Relaxed crystal structures

Ba2AgOsO6 (I4/m), relaxed in r2SCAN:
{"group": "I4/m", "cell": {"a": 5.833, "c": 8.736}, "sites": [["Ag", "2a", 0, 0, 0], ["Ba", "4d", 0, 0.5, 0.25], ["Os", "2b", 0, 0, 0.5], ["O", "4e", 0, 0, 0.2806], ["O", "8h", 0.2249, 0.3327, 0]]}

K2NaOsO6 (Fmm2), relaxed in HSE06:
{"group": "Fmm2", "cell": {"a": 8.237, "b": 8.42, "c": 8.595}, "sites": [["K", "8b", 0.25, 0.25, 0], ["Na", "4a", 0, 0, 0.2345], ["Os", "4a", 0, 0, 0.7562], ["O", "4a", 0, 0, 0.5091], ["O", "4a", 0, 0, 0.9606], ["O", "8c", 0, 0.2121, 0.7373], ["O", "8d", 0.2138, 0, 0.7149]]}

Cs2KOsO6 (P4mm), relaxed in r2SCAN:
{"group": "P4mm", "cell": {"a": 6.333, "c": 4.993}, "sites": [["Cs", "2c", 0.5, 0, 0], ["K", "1a", 0, 0, 0.4647], ["Os", "1b", 0.5, 0.5, 0.5347], ["O", "1a", 0, 0, 0.962], ["O", "1b", 0.5, 0.5, 0.8829], ["O", "4d", 0.3056, 0.3056, 0.4477]]}

Cs2KOsO5F (P4mm), relaxed in r2SCAN:
{"group": "P4mm", "cell": {"a": 6.285, "c": 5.023}, "sites": [["Cs", "2c", 0.5, 0, 0], ["K", "1a", 0, 0, 0.4694], ["Os", "1b", 0.5, 0.5, 0.5313], ["F", "1a", 0, 0, 0.9679], ["O", "1b", 0.5, 0.5, 0.8778], ["O", "4d", 0.3046, 0.3046, 0.4433]]}

Rb2NaOsO6 (P4mm), relaxed in r2SCAN:
{"group": "P4mm", "cell": {"a": 5.895, "c": 4.692}, "sites": [["Rb", "2c", 0.5, 0, 0], ["Na", "1a", 0, 0, 0.4587], ["Os", "1b", 0.5, 0.5, 0.5404], ["O", "1a", 0, 0, 0.9569], ["O", "1b", 0.5, 0.5, 0.912], ["O", "4d", 0.2907, 0.2907, 0.4528]]}

Cs2KOsO6 (C2/m), relaxed in r2SCAN:
{"group": "C2/m", "cell": {"a": 8.827, "b": 9.101, "c": 10.269, "beta": 113.84}, "sites": [["Cs", "4e", 0.25, 0.25, 0], ["Cs", "4h", 0, 0.2561, 0.5], ["K", "4i", 0.6452, 0, 0.267], ["Os", "4i", 0.1407, 0, 0.2676], ["O", "4i", 0.0829, 0, 0.0486], ["O", "4i", 0.2137, 0, 0.4581], ["O", "4i", 0.3397, 0, 0.2539], ["O", "4i", 0.9196, 0, 0.2167], ["O", "8j", 0.1354, 0.2017, 0.2581]]}

Cs2KOsO6 (Cmcm), relaxed in r2SCAN:
{"group": "Cmcm", "cell": {"a": 8.89, "b": 9.236, "c": 9.106}, "sites": [["Cs", "8e", 0.2436, 0, 0], ["K", "4c", 0, 0.7461, 0.25], ["Os", "4c", 0, 0.2668, 0.25], ["O", "4c", 0, 0.0398, 0.25], ["O", "4c", 0, 0.4591, 0.25], ["O", "8f", 0, 0.254, 0.0508], ["O", "8g", 0.2003, 0.2279, 0.25]]}
